Relaxed surfaces of GaVO4 (P3121)

Miller indices refer to the conventional cell with roughly a = 5.2 Å, c = 11.6 Å. A slab's termination, or an adsorbate's site, needn't be the most stable one. Unless it was free, the lattice is the bulk crystal's, which may come from another functional.

A (01-12) slab (9 Ga, 36 O and 9 V atoms), relaxed in r2SCAN+U with the first 18 atoms held:
54
Lattice="5.2583 0 0 0 14.7593 0 0 0 25.9459" pbc="T T F"
O 1.378 11.381 11.499
O 4.036 3.979 11.624
Ga 1.432 1.531 12.536
V 4.064 8.913 12.54
O 0.758 5.662 12.581
O 3.446 13.157 12.575
O 0.405 0.059 12.899
O 3.122 7.524 12.855
V 5.017 4.333 12.973
O 0.405 8.607 13.047
Ga 2.394 11.713 12.973
O 3.122 1.142 13.091
O 0.758 3.004 13.365
Ga 1.432 7.136 13.41
O 3.446 10.269 13.371
V 4.064 14.512 13.406
O 4.036 4.688 14.322
O 1.378 12.045 14.447
O 0.69 7.477 8.321
O 2.876 0.185 8.476
O 3.654 2.875 9.042
O 1.006 10.29 9.04
O 3.101 5.885 9.213
V 1.469 6.406 9.427
O 0.395 13.044 9.386
O 3.017 12.211 9.486
Ga 3.989 13.759 9.457
O 0.547 4.99 9.622
V 3.042 1.405 9.693
Ga 0.334 8.737 9.714
Ga 4.073 4.459 9.834
V 1.42 11.746 9.835
O 4.173 0.497 10.612
O 1.677 1.684 10.701
O 1.362 7.516 10.74
O 4.169 9.126 10.81
O 4.169 14.3 15.136
O 1.362 1.15 15.206
O 1.677 6.983 15.245
O 4.173 8.17 15.333
Ga 4.073 4.207 16.112
V 1.42 11.68 16.111
Ga 0.334 14.689 16.232
O 0.547 3.677 16.324
V 3.042 7.261 16.253
V 1.469 2.261 16.518
Ga 3.989 9.666 16.489
O 3.017 11.215 16.46
O 0.395 10.382 16.56
O 3.101 2.781 16.733
O 3.654 5.792 16.904
O 1.006 13.136 16.906
O 2.876 8.482 17.47
O 0.69 1.189 17.625

A (01-11) slab (18 Ga, 72 O and 18 V atoms), relaxed in r2SCAN+U with the first 42 atoms held:
108
Lattice="10.5165 0 0 -2.6291 12.475 0 0 0 27.2786" pbc="T T F"
O 0.817 7.373 11.486
O 6.075 7.373 11.486
Ga -0.235 8.871 11.52
Ga 5.023 8.871 11.52
O 0.817 10.369 11.553
O 6.075 10.369 11.553
O 4.036 3.512 12.245
O 9.294 3.512 12.245
O -2.224 11.866 12.341
O 3.035 11.866 12.341
Ga 1.432 0.905 12.416
Ga 6.69 0.905 12.416
V 1.435 11.428 12.738
V 6.693 11.428 12.738
O 3.122 0.374 12.836
O 8.38 0.374 12.836
O -1.251 8.766 13.027
O 4.008 8.766 13.027
O 0.758 2.079 13.633
O 6.016 2.079 13.633
V -0.241 3.464 13.639
V 5.017 3.464 13.639
O 0.758 4.85 13.645
O 6.016 4.85 13.645
O 1.378 10.638 14.252
O 6.637 10.638 14.252
O 3.122 6.555 14.443
O 8.38 6.555 14.443
V -1.194 7.976 14.54
V 4.064 7.976 14.54
Ga 1.432 6.023 14.863
Ga 6.69 6.023 14.863
O 0.405 7.537 14.938
O 5.664 7.537 14.938
O 4.036 3.416 15.033
O 9.294 3.416 15.033
O -1.812 9.035 15.726
O 3.446 9.035 15.726
Ga 2.394 10.533 15.759
Ga 7.652 10.533 15.759
O -1.812 12.031 15.793
O 3.446 12.031 15.793
O -1.742 8.726 7.377
O 3.906 8.883 7.389
O 7.287 1.269 8.098
O 1.333 1.624 8.136
O 0.636 9.957 8.232
O 5.847 10.674 8.303
V -1.089 9.592 8.525
V 4.276 10.088 8.509
Ga 3.865 7.462 8.656
O -1.812 11.201 8.7
O 3.136 11.32 8.657
O 5.547 6.816 8.821
O 2.161 6.946 8.889
Ga 1.335 11.426 8.897
Ga 7.104 11.814 8.985
O 3.193 3.351 9.244
O 8.559 3.306 9.35
V 2.31 1.82 9.377
O 3.492 0.492 9.526
V 7.85 1.73 9.514
O 4.087 9.001 9.939
O 9.15 0.601 10.02
O -1.271 8.775 10.047
O 0.402 5.022 10.149
V 6.438 6.232 10.243
O 8.109 5.909 10.311
V 1.524 6.269 10.394
O 5.703 4.75 10.501
Ga 3.949 4.207 10.608
Ga 9.22 4.411 10.593
O 6.627 1.636 10.761
O 1.385 1.784 10.837
O 2.973 5.728 11.076
O 2.985 1.138 16.144
O 1.362 5.198 16.477
O 6.588 5.213 16.469
Ga 3.957 2.645 16.633
Ga 9.23 2.563 16.709
O 5.724 2.175 16.754
V 1.53 0.662 16.869
V 6.458 0.697 17.033
O 8.122 1.053 16.987
O 0.417 1.923 17.105
O 6.62 10.684 17.23
O 1.477 10.402 17.35
O 3.784 6.154 17.483
O 8.82 6.523 17.561
V 2.434 5.042 17.842
V 7.66 5.186 17.836
O 8.571 3.703 17.926
O 3.134 3.425 18.003
Ga 4.446 7.531 18.293
Ga -1.288 8.017 18.326
O 6.054 8.177 18.362
O -0.455 12.468 18.377
O 5.557 0.129 18.454
Ga 1.248 11.956 18.623
O 0.503 8.117 18.657
V 6.748 9.774 18.703
V 1.665 9.328 18.788
O 3.222 8.697 18.991
O 8.466 9.423 19.052
O 1.712 5.434 19.197
O 6.8 5.394 19.164
O 1.31 10.545 19.899
O 6.018 10.548 19.87

A (10-11) slab (18 Ga, 72 O and 18 V atoms), relaxed in r2SCAN+U with the first 38 atoms held:
108
Lattice="10.5165 0 0 2.6291 12.475 0 0 0 27.2786" pbc="T T F"
Ga 5.023 5.546 11.52
Ga 10.282 5.546 11.52
Ga 1.432 1.185 12.037
Ga 6.69 1.185 12.037
O 3.122 1.86 12.09
O 8.38 1.86 12.09
O 4.008 4.445 12.554
O 9.266 4.445 12.554
O 6.075 6.622 12.562
O 11.334 6.622 12.562
O 4.036 11.935 12.649
O 9.294 11.935 12.649
O 6.016 9.94 12.693
O 11.274 9.94 12.693
O 5.664 2.245 13.12
O 10.922 2.245 13.12
V 4.064 2.837 13.127
V 9.322 2.837 13.127
V 5.017 10.953 13.639
V 10.276 10.953 13.639
V 1.435 6.593 14.152
V 6.693 6.593 14.152
O 3.035 7.185 14.158
O 8.293 7.185 14.158
O 4.036 9.97 14.629
O 9.294 9.97 14.629
O 6.016 11.965 14.585
O 11.274 11.965 14.585
O 3.446 2.808 14.716
O 8.704 2.808 14.716
O 1.378 4.985 14.725
O 6.637 4.985 14.725
O 5.751 7.57 15.189
O 11.009 7.57 15.189
Ga 4.061 8.245 15.242
Ga 9.319 8.245 15.242
Ga 2.394 3.884 15.759
Ga 7.652 3.884 15.759
O 6.292 3.38 8.143
O 9.784 0.878 8.182
O 4.32 1.078 8.326
O 1.068 3.244 8.34
O 1.771 5.887 8.379
O 7.42 5.782 8.452
O 8.87 8.393 8.481
O 3.397 8.46 8.588
O 8.834 11.497 8.777
Ga 1.893 7.546 8.905
O 3.771 11.371 8.892
Ga 10.074 2.454 9.071
Ga 4.945 2.641 9.073
V 1.946 4.356 9.241
V 7.26 4.394 9.189
V 2.608 12.328 9.393
V 7.752 12.466 9.42
O 3.556 3.796 9.482
O 8.857 3.634 9.565
V 9.415 8.221 9.942
O 11.304 8.559 9.936
O 5.864 8.785 10.033
V 4.249 8.363 10.104
O 9.401 6.532 10.315
O 11.929 11.449 10.301
O 0.568 1.294 10.403
O 5.886 1.386 10.385
O 3.983 6.717 10.546
O 6.69 11.6 10.48
O 6.191 4.505 10.599
O 1.132 4.529 10.713
O 8.55 9.172 11.101
Ga 6.893 9.919 11.091
Ga 12.121 9.858 11.1
O 3.333 9.272 11.229
O 5.841 0.289 16.066
O 0.584 0.032 16.213
Ga 12.033 11.795 16.236
Ga 6.822 12.023 16.209
O 1.321 2.655 16.61
O 11.852 10.08 16.661
O 8.937 4.768 16.778
O 6.77 2.819 16.902
O 8.501 8.071 16.908
O 3.129 5.08 16.971
O 3.571 8.284 16.97
O 6.78 10.384 16.951
V 1.508 1.067 17.2
O 3.123 0.629 17.274
V 6.703 1.137 17.291
O 8.535 0.561 17.438
O 6.044 6.023 17.801
V 2.206 9.032 17.781
V 7.996 9.584 17.876
V 4.553 5.171 18.234
Ga 2.005 6.048 18.33
Ga 7.448 7.025 18.283
O 11.734 7.642 18.274
O 9.196 10.562 18.253
V 9.455 4.689 18.393
O 11.143 4.842 18.493
Ga 9.537 1.556 18.572
O 6.009 1.005 18.696
O 0.705 1.038 18.762
O 4.878 3.734 18.786
O 2.715 9.889 19.017
O 8.977 3.14 19.09
O 8.665 5.957 19.177
O 7.325 8.625 19.165
O 3.521 5.956 19.377

A (10-10) slab (9 Ga, 36 O and 9 V atoms), relaxed in r2SCAN+U:
54
Lattice="5.2583 0 0 0 11.6142 0 0 0 31.6192" pbc="T T F"
O 3.836 9.022 7.393
V 4.416 9.14 8.847
O 0.597 10.121 8.944
O 4.768 7.615 9.628
O 4.713 1.492 9.799
O 3.263 9.583 10.338
Ga 1.577 10.341 10.443
V 0.102 1.514 11.24
Ga 4.319 8.25 11.292
O 1.339 0.24 11.367
O 0.753 3.113 11.599
O 0.625 9.194 11.833
O 4.099 1.168 12.427
O 3.681 7.203 12.576
O 2.862 4.583 13.145
Ga 1.193 3.793 13.181
O 2.842 10.153 13.306
V 1.232 9.658 13.465
O 0.173 5.252 13.72
V 3.847 5.843 13.655
Ga 3.888 0.031 13.761
O 0.26 10.836 14.163
O 1.149 2.538 14.538
O 1.19 8.298 14.47
O 3.354 6.371 15.215
O 3.124 0.669 15.272
V 2.112 1.936 15.81
Ga 2.318 7.743 15.81
O 3.124 3.203 16.348
O 3.354 9.114 16.404
O 1.149 1.333 17.081
O 1.19 7.187 17.149
O 0.26 4.65 17.457
Ga 3.888 3.84 17.858
O 0.173 10.233 17.899
V 3.847 9.643 17.964
V 1.232 5.827 18.154
O 2.842 5.332 18.313
Ga 1.193 0.078 18.439
O 2.862 10.903 18.474
O 3.681 8.283 19.043
O 4.099 2.704 19.192
O 0.625 6.292 19.786
O 0.753 0.758 20.02
O 1.339 3.631 20.252
Ga 4.319 7.235 20.327
V 0.102 2.358 20.379
Ga 1.577 5.144 21.176
O 3.263 5.902 21.282
O 4.713 2.379 21.82
O 4.768 7.87 21.991
O 0.597 5.365 22.675
V 4.416 6.345 22.772
O 3.836 6.464 24.226
